Relaxed structures from a DFT study of an adatom of K on free-standing monolayer 1T-ZrS2

They can include metastable forms and reference structures, such as a clean host or a free molecule. Learned potentials proposed many of the starting structures, and made any amorphous part.

A slab (KS72Zr36, charge +1), relaxed in r2SCAN+rVV10:
109
Lattice="22.0701 0 0 -11.035 19.1132 0 0 0 19" pbc="T T F"
S 1.86 1.079 6.901
S 16.533 1.081 6.906
S 20.232 1.064 6.863
S 0.023 4.258 6.905
S 18.368 4.258 6.91
S -1.84 7.433 6.937
S -3.684 10.614 6.947
S 0.005 10.615 6.944
S -5.522 13.799 6.944
S -1.839 13.804 6.941
S 1.845 13.801 6.942
S 5.526 13.791 6.949
S -7.355 16.99 6.929
S -3.676 16.997 6.943
S 0 16.998 6.944
S 3.678 16.992 6.931
S 7.361 16.967 6.901
S 11.033 16.966 6.9
S 5.528 1.076 6.95
S 9.198 1.077 6.966
S 12.867 1.077 6.955
S 3.701 4.261 6.953
S 7.365 4.257 6.986
S 11.032 4.258 6.99
S 14.693 4.261 6.961
S 1.854 7.433 6.953
S 5.53 7.433 6.985
S 9.199 7.432 7.003
S 12.865 7.433 6.992
S 16.538 7.433 6.959
S 3.691 10.611 6.963
S 7.364 10.608 6.984
S 11.032 10.607 6.987
S 14.703 10.61 6.968
S 9.198 13.779 6.95
S 12.869 13.789 6.95
Zr -1.837 3.208 8.266
Zr 1.869 3.203 8.349
Zr 9.197 15.893 8.347
Zr -11.015 19.102 8.261
Zr 7.338 19.102 8.262
Zr 3.692 -0.002 8.364
Zr 7.361 -0.001 8.39
Zr 11.031 -0.001 8.392
Zr 5.531 3.188 8.411
Zr 9.197 3.188 8.426
Zr 12.864 3.188 8.417
Zr 16.526 3.201 8.358
Zr -3.68 6.384 8.375
Zr 0.006 6.385 8.371
Zr 3.688 6.381 8.412
Zr 7.361 6.373 8.44
Zr 11.034 6.373 8.445
Zr 14.708 6.38 8.419
Zr -5.518 9.561 8.396
Zr -1.838 9.563 8.377
Zr 1.841 9.562 8.39
Zr 5.52 9.556 8.422
Zr 9.197 9.554 8.44
Zr 12.874 9.556 8.428
Zr -7.352 12.739 8.391
Zr -3.677 12.744 8.38
Zr -0.001 12.743 8.378
Zr 3.676 12.74 8.388
Zr 7.353 12.731 8.408
Zr 11.041 12.731 8.41
Zr -9.185 15.918 8.362
Zr -5.512 15.926 8.371
Zr -1.839 15.927 8.379
Zr 1.835 15.925 8.372
Zr 5.509 15.919 8.363
Zr 3.665 19.111 8.368
S -0.017 2.111 9.769
S 3.657 2.117 9.817
S 14.736 2.116 9.824
S 18.414 2.11 9.773
S -1.836 5.273 9.787
S 1.825 5.293 9.82
S 16.57 5.294 9.826
S -3.67 8.486 9.825
S -0.004 8.486 9.821
S -5.512 11.686 9.831
S -1.838 11.679 9.819
S 1.836 11.684 9.827
S 5.513 11.692 9.848
S -7.362 14.879 9.818
S -3.681 14.869 9.818
S 0.004 14.868 9.817
S 3.686 14.878 9.816
S 7.364 14.889 9.815
S 11.031 14.89 9.816
S -1.839 18.046 9.829
S -9.225 18.069 9.779
S -5.53 18.051 9.817
S 1.853 18.05 9.82
S 5.55 18.068 9.781
S 9.198 18.074 9.766
S 7.35 2.113 9.851
S 11.041 2.112 9.854
S 5.507 5.302 9.861
S 9.195 5.303 9.878
S 12.886 5.303 9.867
S 3.668 8.496 9.85
S 7.351 8.499 9.875
S 11.04 8.5 9.879
S 14.726 8.497 9.857
S 9.196 11.695 9.859
S 12.881 11.694 9.852
K 20.234 1.055 12.137

A slab (KS72Zr36, charge +1), relaxed in r2SCAN+rVV10:
109
Lattice="22.0701 0 0 -11.035 19.1132 0 0 0 19" pbc="T T F"
S 1.872 1.081 6.837
S 20.2 1.081 6.837
S 11.035 16.953 6.836
S 5.54 1.081 6.916
S 9.202 1.076 6.95
S 12.869 1.076 6.949
S 16.53 1.081 6.915
S 0.001 4.251 6.888
S 3.706 4.258 6.916
S 18.365 4.258 6.916
S -1.848 7.433 6.918
S 1.85 7.433 6.919
S 5.532 7.431 6.95
S 16.539 7.431 6.949
S -3.687 10.614 6.929
S 0 10.617 6.919
S 3.688 10.613 6.929
S 7.366 10.607 6.949
S 14.705 10.608 6.949
S -5.522 13.796 6.918
S -1.84 13.806 6.919
S 1.841 13.806 6.919
S 5.523 13.796 6.918
S 9.201 13.776 6.915
S 12.87 13.776 6.915
S -7.353 16.989 6.888
S -3.673 16.999 6.919
S 0 17.001 6.929
S 3.674 16.999 6.918
S 7.354 16.988 6.887
S 7.369 4.254 6.962
S 11.035 4.255 6.975
S 14.702 4.255 6.961
S 9.202 7.43 6.975
S 12.869 7.43 6.975
S 11.035 10.606 6.961
Zr 0 0 8.144
Zr 3.705 0.006 8.301
Zr 18.365 0.004 8.3
Zr 1.857 3.207 8.3
Zr 20.214 3.207 8.301
Zr 0.001 6.383 8.339
Zr -5.508 15.923 8.339
Zr 5.508 15.923 8.337
Zr 9.187 15.901 8.3
Zr 12.884 15.902 8.3
Zr 7.369 0 8.371
Zr 11.035 0.001 8.384
Zr 14.701 0 8.37
Zr 5.532 3.194 8.384
Zr 9.201 3.189 8.41
Zr 12.871 3.189 8.409
Zr 16.54 3.193 8.383
Zr -3.683 6.382 8.37
Zr 3.685 6.382 8.371
Zr 7.362 6.374 8.409
Zr 11.036 6.372 8.425
Zr 14.71 6.374 8.409
Zr -5.517 9.557 8.383
Zr -1.839 9.561 8.357
Zr 1.839 9.561 8.356
Zr 5.518 9.557 8.384
Zr 9.196 9.552 8.409
Zr 12.875 9.552 8.409
Zr -7.349 12.733 8.37
Zr -3.674 12.741 8.356
Zr 0 12.742 8.355
Zr 3.675 12.741 8.357
Zr 7.35 12.732 8.37
Zr 11.035 12.726 8.383
Zr -1.836 15.926 8.357
Zr 1.836 15.926 8.357
S 0 2.081 9.725
S -9.233 18.073 9.724
S 9.233 18.074 9.724
S 3.65 2.107 9.775
S 7.345 2.114 9.829
S 11.036 2.114 9.843
S 14.726 2.114 9.828
S 18.421 2.107 9.775
S -1.828 5.287 9.78
S 1.829 5.287 9.781
S 5.503 5.305 9.829
S 16.568 5.304 9.828
S -3.668 8.494 9.812
S 0.001 8.486 9.793
S 3.669 8.494 9.813
S 7.348 8.501 9.842
S 14.723 8.501 9.842
S -5.513 11.69 9.812
S -1.838 11.682 9.798
S 1.839 11.682 9.798
S 5.514 11.691 9.813
S 9.193 11.697 9.828
S 12.877 11.697 9.828
S -7.371 14.887 9.78
S -3.686 14.871 9.793
S 0.001 14.865 9.798
S 3.688 14.871 9.793
S 7.371 14.887 9.78
S 11.035 14.9 9.775
S -1.845 18.044 9.813
S 1.846 18.044 9.813
S -5.542 18.054 9.78
S 5.543 18.054 9.779
S 9.191 5.307 9.856
S 12.881 5.307 9.856
S 11.036 8.502 9.855
K -0.002 0 12.164

A slab (KS72Zr36, net moment 1 μB), relaxed in r2SCAN+rVV10:
109
Lattice="22.0701 0 0 -11.035 19.1132 0 0 0 19" pbc="T T F"
S 1.869 1.072 6.949
S 20.234 1.058 6.903
S 0.028 4.262 6.943
S 18.368 4.263 6.946
S 7.359 16.961 6.944
S 11.041 16.961 6.944
S 5.534 1.072 7.013
S 9.199 1.072 7.033
S 12.863 1.073 7.016
S 16.528 1.073 6.952
S 3.709 4.261 7.001
S 7.367 4.256 7.043
S 11.03 4.256 7.046
S 14.688 4.263 7.006
S -1.837 7.439 6.992
S 1.859 7.437 7.01
S 5.533 7.433 7.044
S 12.864 7.433 7.049
S 16.537 7.437 7.015
S -3.681 10.619 7.012
S 0.008 10.619 7.011
S 3.691 10.612 7.024
S 7.365 10.607 7.041
S 11.033 10.606 7.043
S 14.706 10.612 7.028
S -5.517 13.798 7.015
S -1.837 13.803 7.018
S 1.844 13.798 7.014
S 5.524 13.786 7.011
S 9.199 13.771 7.005
S 12.874 13.785 7.012
S -7.348 16.985 6.989
S -3.672 16.993 7.013
S 0 16.994 7.013
S 3.675 16.986 6.99
S 9.199 7.431 7.062
Zr -1.837 3.211 8.304
Zr -11.016 19.102 8.308
Zr 7.337 19.102 8.308
Zr 3.69 -0.002 8.424
Zr 1.869 3.204 8.394
Zr 16.525 3.204 8.397
Zr -3.68 6.386 8.425
Zr 0.007 6.386 8.423
Zr -1.837 9.563 8.444
Zr -9.188 15.919 8.423
Zr -5.513 15.926 8.444
Zr 1.837 15.925 8.445
Zr 5.509 15.918 8.423
Zr 9.195 15.893 8.393
Zr 3.666 19.111 8.428
Zr 7.361 0 8.46
Zr 5.529 3.188 8.471
Zr 9.196 3.189 8.489
Zr 12.863 3.187 8.476
Zr 3.686 6.382 8.47
Zr 7.359 6.375 8.5
Zr 11.033 6.374 8.503
Zr 14.707 6.381 8.476
Zr -5.517 9.561 8.461
Zr 1.843 9.562 8.458
Zr 5.519 9.556 8.485
Zr 9.195 9.555 8.5
Zr 12.873 9.557 8.489
Zr -7.353 12.74 8.459
Zr -3.676 12.743 8.457
Zr 0.002 12.742 8.456
Zr 3.677 12.739 8.459
Zr 7.351 12.731 8.47
Zr 11.04 12.732 8.471
Zr -1.838 15.926 8.457
Zr -0.003 19.111 8.462
S -0.018 2.117 9.812
S 18.41 2.116 9.814
S -1.839 5.271 9.835
S -9.23 18.073 9.837
S 5.552 18.073 9.838
S 9.195 18.072 9.81
S 3.651 2.121 9.877
S 7.348 2.117 9.92
S 11.041 2.117 9.922
S 14.739 2.121 9.88
S 1.822 5.292 9.873
S 5.504 5.305 9.922
S 9.195 5.306 9.941
S 12.885 5.305 9.926
S 16.57 5.291 9.876
S -3.672 8.481 9.89
S -0.007 8.481 9.89
S 3.667 8.494 9.919
S 7.35 8.5 9.942
S 11.039 8.5 9.943
S 14.724 8.495 9.922
S -5.516 11.684 9.902
S -1.839 11.677 9.895
S 1.837 11.683 9.902
S 5.513 11.693 9.916
S 9.195 11.696 9.922
S 12.877 11.693 9.916
S -7.367 14.88 9.889
S -3.683 14.87 9.898
S 0.004 14.869 9.899
S 3.688 14.88 9.89
S 7.365 14.892 9.877
S 11.025 14.892 9.877
S -5.534 18.055 9.886
S -1.84 18.051 9.903
S 1.854 18.055 9.889
K 20.231 1.064 12.097

A slab (KS72Zr36, net moment 1 μB), relaxed in r2SCAN+rVV10:
109
Lattice="22.0701 0 0 -11.035 19.1132 0 0 0 19" pbc="T T F"
S 1.879 1.082 6.881
S 20.196 1.081 6.876
S 0.003 4.257 6.941
S 11.037 16.946 6.879
S -7.343 16.983 6.942
S 7.351 16.984 6.944
S 5.549 1.08 6.969
S 9.206 1.076 7.022
S 12.868 1.076 7.02
S 16.525 1.083 6.977
S 3.711 4.261 6.969
S 7.376 4.255 7.029
S 11.037 4.254 7.048
S 14.7 4.256 7.034
S 18.36 4.262 6.974
S -1.849 7.437 6.988
S 1.852 7.436 6.981
S 5.536 7.432 7.017
S 9.206 7.428 7.043
S 12.87 7.428 7.05
S 16.537 7.432 7.019
S -3.686 10.613 7.006
S 0.001 10.618 6.994
S 3.689 10.613 7.003
S 7.368 10.604 7.016
S 11.039 10.6 7.029
S 14.707 10.603 7.02
S -5.517 13.792 6.987
S -1.838 13.804 6.994
S 1.841 13.805 6.997
S 5.521 13.793 6.983
S 9.202 13.77 6.973
S 12.874 13.769 6.968
S -3.667 16.996 6.986
S 0.002 17 7.007
S 3.671 16.997 6.988
Zr 0 0 8.181
Zr 3.703 0.005 8.352
Zr 7.366 0.002 8.439
Zr 14.703 -0.002 8.443
Zr 18.366 0.007 8.353
Zr 1.859 3.208 8.355
Zr 5.529 3.193 8.444
Zr 20.215 3.21 8.35
Zr -3.683 6.381 8.441
Zr 0.002 6.383 8.403
Zr 3.685 6.381 8.437
Zr -1.838 9.56 8.435
Zr 1.841 9.56 8.434
Zr -7.351 12.734 8.439
Zr -3.675 12.742 8.435
Zr 0.001 12.742 8.436
Zr 3.677 12.74 8.435
Zr 7.35 12.732 8.438
Zr 11.034 12.726 8.446
Zr -5.511 15.924 8.404
Zr -1.837 15.927 8.436
Zr 1.836 15.925 8.437
Zr 5.509 15.923 8.407
Zr 9.185 15.901 8.354
Zr 12.881 15.9 8.351
Zr 11.035 0.001 8.461
Zr 9.199 3.189 8.482
Zr 12.87 3.188 8.485
Zr 16.54 3.193 8.452
Zr 7.36 6.374 8.48
Zr 11.034 6.372 8.501
Zr 14.709 6.374 8.486
Zr -5.518 9.557 8.461
Zr 5.519 9.556 8.457
Zr 9.195 9.553 8.481
Zr 12.873 9.553 8.483
S -0.001 2.08 9.771
S 3.645 2.107 9.831
S 18.423 2.106 9.833
S -1.829 5.279 9.848
S 1.826 5.282 9.844
S -7.378 14.891 9.845
S 7.375 14.891 9.848
S 11.034 14.903 9.832
S -9.237 18.075 9.773
S -5.551 18.056 9.844
S 5.548 18.057 9.85
S 9.233 18.075 9.772
S 7.338 2.115 9.9
S 11.032 2.115 9.919
S 14.728 2.114 9.904
S 5.499 5.302 9.901
S 9.186 5.306 9.932
S 12.879 5.307 9.938
S 16.569 5.302 9.902
S -3.67 8.491 9.891
S -0.002 8.481 9.868
S 3.668 8.491 9.889
S 7.346 8.501 9.916
S 11.033 8.504 9.934
S 14.72 8.502 9.919
S -5.519 11.693 9.892
S -1.841 11.681 9.879
S 1.838 11.68 9.882
S 5.515 11.691 9.888
S 9.193 11.701 9.902
S 12.873 11.7 9.899
S -3.693 14.874 9.868
S -0.001 14.867 9.881
S 3.689 14.873 9.869
S -1.85 18.047 9.893
S 1.846 18.046 9.891
K -0.001 0.006 12.124

A slab (KS72Zr36, net moment 1 μB), relaxed in r2SCAN+rVV10:
109
Lattice="22.0701 0 0 -11.035 19.1132 0 0 0 19" pbc="T T F"
S 1.872 1.087 6.876
S 20.2 1.089 6.882
S 0 4.257 6.939
S -7.349 16.99 6.936
S 7.35 16.99 6.929
S 11.04 16.954 6.878
S 5.544 1.084 6.967
S 9.203 1.078 7.001
S 12.868 1.08 7.005
S 16.528 1.086 6.961
S 3.707 4.264 6.966
S 7.37 4.257 7.012
S 11.038 4.256 7.031
S 14.702 4.258 7.018
S 18.366 4.264 6.973
S -1.849 7.437 6.977
S 1.85 7.437 6.977
S 5.532 7.434 7
S 9.205 7.431 7.028
S 12.871 7.43 7.029
S 16.54 7.433 7.012
S -3.687 10.615 6.99
S 0 10.619 6.981
S 3.686 10.615 6.986
S 7.366 10.607 7.001
S 11.037 10.605 7.012
S 14.708 10.608 7.006
S -5.521 13.798 6.974
S -1.84 13.807 6.98
S 1.84 13.806 6.975
S 5.52 13.796 6.971
S 9.201 13.774 6.956
S 12.874 13.775 6.966
S -3.672 17 6.975
S 0 17.002 6.984
S 3.672 17.001 6.97
Zr 0.002 -0.001 8.186
Zr 3.706 0.005 8.348
Zr 18.367 0.006 8.347
Zr 9.185 15.9 8.341
Zr 12.881 15.9 8.348
Zr 7.369 0.001 8.428
Zr 11.037 0.001 8.443
Zr 14.705 -0.001 8.425
Zr 1.861 3.205 8.352
Zr 5.532 3.192 8.436
Zr 16.541 3.19 8.442
Zr 20.216 3.206 8.356
Zr -3.683 6.379 8.435
Zr 0.002 6.379 8.397
Zr 3.685 6.381 8.427
Zr -5.517 9.556 8.447
Zr -1.838 9.56 8.423
Zr 1.84 9.561 8.419
Zr 5.519 9.556 8.44
Zr -7.349 12.733 8.428
Zr -3.674 12.743 8.419
Zr 0.001 12.744 8.419
Zr 3.676 12.743 8.417
Zr 7.35 12.733 8.421
Zr 11.035 12.726 8.434
Zr -5.51 15.926 8.4
Zr -1.836 15.929 8.418
Zr 1.836 15.928 8.417
Zr 5.509 15.925 8.39
Zr 9.202 3.187 8.466
Zr 12.871 3.186 8.468
Zr 7.362 6.372 8.462
Zr 11.036 6.37 8.482
Zr 14.71 6.371 8.471
Zr 9.197 9.55 8.463
Zr 12.876 9.551 8.465
S 0.003 2.077 9.775
S 3.651 2.105 9.831
S 18.423 2.101 9.833
S -1.827 5.282 9.842
S 1.831 5.282 9.841
S -7.375 14.886 9.838
S 7.376 14.885 9.83
S 11.034 14.899 9.825
S -9.231 18.07 9.77
S -5.547 18.056 9.842
S 5.545 18.05 9.833
S 9.232 18.068 9.77
S 7.343 2.113 9.887
S 11.035 2.112 9.905
S 14.727 2.11 9.889
S 5.505 5.302 9.884
S 9.19 5.305 9.917
S 12.88 5.304 9.917
S 16.568 5.3 9.895
S -3.669 8.491 9.879
S 0.002 8.482 9.858
S 3.671 8.491 9.873
S 7.35 8.499 9.9
S 11.034 8.501 9.914
S 14.721 8.499 9.906
S -5.516 11.689 9.875
S -1.838 11.681 9.866
S 1.84 11.68 9.861
S 5.519 11.69 9.873
S 9.194 11.696 9.88
S 12.874 11.696 9.888
S -3.687 14.871 9.858
S 0.001 14.865 9.861
S 3.691 14.871 9.853
S -1.846 18.043 9.874
S 1.848 18.042 9.876
K 11.03 19.099 12.124

A slab (KS72Zr36, net moment 1 μB), relaxed in r2SCAN+rVV10:
109
Lattice="22.0701 0 0 -11.035 19.1132 0 0 0 19" pbc="T T F"
S 1.866 1.074 6.947
S 16.531 1.073 6.949
S 20.227 1.06 6.908
S 0.024 4.265 6.948
S 18.37 4.261 6.938
S 7.355 16.965 6.949
S 11.036 16.963 6.937
S 5.53 1.073 7.005
S 9.197 1.072 7.019
S 12.863 1.072 7.006
S 3.704 4.262 6.991
S 7.364 4.257 7.034
S 11.03 4.255 7.028
S 14.687 4.263 6.999
S -1.838 7.438 6.987
S 1.855 7.438 7.006
S 5.53 7.434 7.034
S 9.196 7.433 7.047
S 12.864 7.433 7.033
S 16.537 7.437 7.005
S -3.682 10.62 7.005
S 0.005 10.619 7.001
S 3.688 10.614 7.019
S 7.361 10.609 7.028
S 11.031 10.609 7.032
S 14.706 10.613 7.012
S -5.518 13.8 7.005
S -1.839 13.804 7.009
S 1.842 13.8 7.007
S 5.521 13.789 7.006
S 9.196 13.773 6.998
S 12.871 13.788 7.004
S -7.351 16.988 6.986
S -3.675 16.994 7
S -0.002 16.994 7.007
S 3.675 16.988 6.982
Zr -1.838 3.209 8.307
Zr -11.015 19.102 8.306
Zr 7.338 19.102 8.317
Zr 7.361 -0.001 8.45
Zr 14.701 -0.002 8.421
Zr 1.871 3.204 8.39
Zr 16.523 3.203 8.389
Zr -3.682 6.384 8.419
Zr 0.005 6.385 8.421
Zr -5.518 9.561 8.45
Zr -1.839 9.562 8.437
Zr -7.353 12.739 8.449
Zr -3.677 12.743 8.447
Zr -0.001 12.743 8.448
Zr -9.186 15.918 8.418
Zr -5.513 15.925 8.436
Zr -1.839 15.927 8.448
Zr 1.837 15.926 8.438
Zr 5.51 15.918 8.421
Zr 9.197 15.893 8.388
Zr -7.343 19.111 8.421
Zr 11.031 -0.001 8.451
Zr 5.531 3.187 8.463
Zr 9.197 3.188 8.474
Zr 12.864 3.187 8.464
Zr 3.687 6.382 8.463
Zr 7.361 6.373 8.487
Zr 11.034 6.374 8.487
Zr 14.708 6.382 8.463
Zr 1.841 9.561 8.45
Zr 5.52 9.556 8.474
Zr 9.198 9.554 8.486
Zr 12.874 9.556 8.473
Zr 3.676 12.74 8.451
Zr 7.353 12.732 8.463
Zr 11.042 12.731 8.461
S -0.014 2.115 9.815
S 18.408 2.119 9.811
S -1.837 5.273 9.833
S -9.226 18.071 9.833
S 5.551 18.07 9.837
S 9.2 18.068 9.81
S 3.657 2.12 9.869
S 7.352 2.117 9.912
S 11.042 2.116 9.907
S 14.739 2.121 9.876
S 1.826 5.292 9.869
S 5.51 5.305 9.911
S 9.197 5.305 9.926
S 12.886 5.305 9.911
S 16.568 5.293 9.868
S -3.671 8.482 9.885
S -0.004 8.483 9.88
S 3.67 8.494 9.912
S 7.354 8.498 9.926
S 11.041 8.498 9.931
S 14.725 8.495 9.906
S -5.513 11.683 9.891
S -1.838 11.677 9.887
S 1.839 11.682 9.893
S 5.514 11.69 9.906
S 9.198 11.693 9.911
S 12.88 11.69 9.906
S -7.364 14.878 9.884
S -3.681 14.868 9.887
S 0.005 14.869 9.893
S 3.688 14.876 9.881
S 7.368 14.889 9.875
S 11.029 14.887 9.867
S -1.838 18.05 9.893
S -5.53 18.053 9.88
S 1.853 18.054 9.881
K 20.236 1.061 12.092

A slab (KS72Zr36, charge +1), relaxed in HSE06:
109
Lattice="22.0655 0 0 -11.0328 19.1093 0 0 0 19" pbc="T T F"
S 20.228 1.061 6.847
S 1.86 1.079 6.895
S 5.525 1.075 6.943
S 12.863 1.075 6.942
S 16.529 1.079 6.893
S 0.027 4.255 6.895
S 3.698 4.258 6.948
S 14.69 4.258 6.945
S 18.363 4.256 6.893
S -1.838 7.432 6.921
S 1.856 7.432 6.943
S 16.533 7.432 6.941
S -3.683 10.614 6.933
S 0.007 10.614 6.934
S -5.521 13.797 6.933
S -1.838 13.801 6.931
S 1.844 13.797 6.934
S 5.524 13.786 6.943
S 9.194 13.778 6.948
S 12.864 13.786 6.943
S -7.354 16.985 6.922
S -3.676 16.992 6.933
S -0.001 16.992 6.933
S 3.677 16.985 6.922
S 7.361 16.958 6.895
S 11.028 16.959 6.896
S 9.194 1.075 6.954
S 7.36 4.255 6.975
S 11.028 4.255 6.975
S 5.527 7.431 6.976
S 9.194 7.431 6.989
S 12.861 7.431 6.974
S 3.69 10.609 6.954
S 7.361 10.607 6.976
S 11.028 10.607 6.976
S 14.699 10.609 6.954
Zr -1.838 3.208 8.242
Zr -11.013 19.097 8.244
Zr 7.335 19.097 8.242
Zr 1.868 3.202 8.341
Zr 16.521 3.201 8.338
Zr -3.681 6.384 8.348
Zr 0.005 6.385 8.349
Zr -9.182 15.912 8.35
Zr 5.506 15.913 8.35
Zr 9.194 15.89 8.342
Zr -7.34 19.106 8.35
Zr 3.662 19.106 8.349
Zr 7.36 -0.001 8.373
Zr 11.028 -0.001 8.373
Zr 5.53 3.186 8.397
Zr 9.195 3.187 8.406
Zr 12.859 3.187 8.395
Zr 3.686 6.38 8.397
Zr 7.359 6.371 8.422
Zr 11.03 6.371 8.421
Zr 14.703 6.379 8.395
Zr -5.517 9.559 8.373
Zr -1.839 9.561 8.355
Zr 1.841 9.559 8.374
Zr 5.519 9.553 8.406
Zr 9.194 9.551 8.422
Zr 12.87 9.553 8.405
Zr -7.351 12.735 8.373
Zr -3.676 12.74 8.362
Zr -0.001 12.74 8.362
Zr 3.674 12.736 8.374
Zr 7.35 12.727 8.397
Zr 11.039 12.726 8.398
Zr -5.51 15.921 8.355
Zr -1.838 15.923 8.362
Zr 1.833 15.921 8.355
S -0.024 2.11 9.744
S 18.411 2.11 9.742
S 9.194 18.075 9.744
S 3.658 2.115 9.798
S 7.351 2.112 9.827
S 11.038 2.112 9.826
S 14.731 2.116 9.795
S -1.839 5.273 9.755
S 1.822 5.295 9.797
S 5.507 5.302 9.838
S 12.882 5.302 9.837
S 16.566 5.294 9.795
S -3.67 8.483 9.794
S -0.007 8.483 9.795
S 3.666 8.494 9.827
S 14.723 8.494 9.826
S -5.511 11.68 9.805
S -1.839 11.675 9.795
S 1.834 11.68 9.805
S 5.509 11.687 9.827
S 9.194 11.689 9.838
S 12.88 11.687 9.827
S -7.359 14.873 9.795
S -3.68 14.864 9.795
S 0.003 14.864 9.795
S 3.682 14.873 9.795
S 7.359 14.884 9.798
S 11.03 14.884 9.798
S -5.527 18.046 9.795
S -1.838 18.042 9.805
S 1.851 18.046 9.794
S -9.223 18.064 9.756
S 5.547 18.065 9.756
S 9.195 5.301 9.85
S 7.35 8.496 9.851
S 11.039 8.496 9.85
K 20.229 1.062 12.153

A slab (KS72Zr36, charge +1), relaxed in HSE06:
109
Lattice="22.0655 0 0 -11.0328 19.1093 0 0 0 19" pbc="T T F"
S 1.872 1.082 6.834
S 20.191 1.081 6.837
S 11.031 16.947 6.836
S 5.541 1.08 6.917
S 16.525 1.079 6.923
S -0.001 4.252 6.891
S 3.705 4.26 6.918
S 18.36 4.258 6.921
S -1.849 7.434 6.928
S 1.849 7.434 6.928
S -3.686 10.611 6.941
S 0 10.616 6.935
S 3.686 10.612 6.944
S -5.519 13.791 6.927
S -1.839 13.801 6.934
S 1.84 13.802 6.937
S 5.52 13.792 6.933
S 9.197 13.771 6.923
S 12.867 13.77 6.92
S -7.351 16.983 6.889
S -3.67 16.993 6.926
S 0.001 16.995 6.943
S 3.671 16.994 6.932
S 7.35 16.983 6.896
S 9.202 1.075 6.956
S 12.866 1.074 6.959
S 7.368 4.254 6.965
S 11.034 4.253 6.981
S 14.698 4.253 6.967
S 5.531 7.431 6.957
S 9.2 7.429 6.981
S 12.866 7.428 6.981
S 16.535 7.43 6.957
S 7.363 10.605 6.96
S 11.032 10.602 6.968
S 14.702 10.604 6.957
Zr -0.001 0 8.133
Zr 3.705 0.006 8.293
Zr 18.36 0.005 8.299
Zr 1.857 3.207 8.294
Zr 20.209 3.206 8.297
Zr 0 6.382 8.339
Zr -5.507 15.919 8.336
Zr 5.507 15.919 8.344
Zr 9.185 15.897 8.299
Zr 12.881 15.897 8.294
Zr 7.368 0 8.368
Zr 11.033 0.001 8.387
Zr 14.698 0 8.374
Zr 5.531 3.193 8.377
Zr 9.199 3.188 8.407
Zr 12.867 3.188 8.409
Zr 16.535 3.193 8.382
Zr -3.683 6.381 8.371
Zr 3.684 6.381 8.371
Zr 7.36 6.372 8.408
Zr 11.033 6.37 8.423
Zr 14.706 6.372 8.408
Zr 9.194 9.549 8.41
Zr 12.872 9.549 8.409
Zr -5.517 9.554 8.386
Zr -1.839 9.559 8.364
Zr 1.839 9.559 8.365
Zr 5.517 9.554 8.389
Zr -7.348 12.729 8.37
Zr -3.674 12.738 8.363
Zr 0 12.739 8.366
Zr 3.674 12.738 8.368
Zr 7.348 12.729 8.375
Zr 11.033 12.722 8.382
Zr -1.835 15.923 8.364
Zr 1.835 15.922 8.367
S 0 2.078 9.71
S -9.232 18.071 9.707
S 9.235 18.071 9.711
S 3.649 2.107 9.76
S 7.342 2.114 9.818
S 11.032 2.115 9.836
S 14.723 2.115 9.822
S 18.417 2.108 9.765
S -1.829 5.284 9.772
S 1.828 5.283 9.771
S 5.502 5.301 9.819
S 9.188 5.305 9.847
S 12.877 5.305 9.848
S 16.564 5.303 9.821
S -3.669 8.49 9.809
S 0 8.48 9.791
S 3.669 8.489 9.81
S 7.348 8.497 9.837
S 11.033 8.499 9.848
S 14.718 8.498 9.836
S -5.515 11.687 9.808
S -1.84 11.678 9.8
S 1.838 11.677 9.802
S 5.515 11.686 9.813
S 9.193 11.693 9.823
S 12.874 11.694 9.821
S -7.371 14.885 9.77
S -3.689 14.869 9.79
S -0.001 14.863 9.801
S 3.688 14.869 9.795
S 7.372 14.884 9.776
S 11.034 14.896 9.764
S -1.847 18.042 9.808
S 1.845 18.042 9.812
S -5.543 18.051 9.769
S 5.543 18.052 9.776
K 0.013 -0.002 12.166
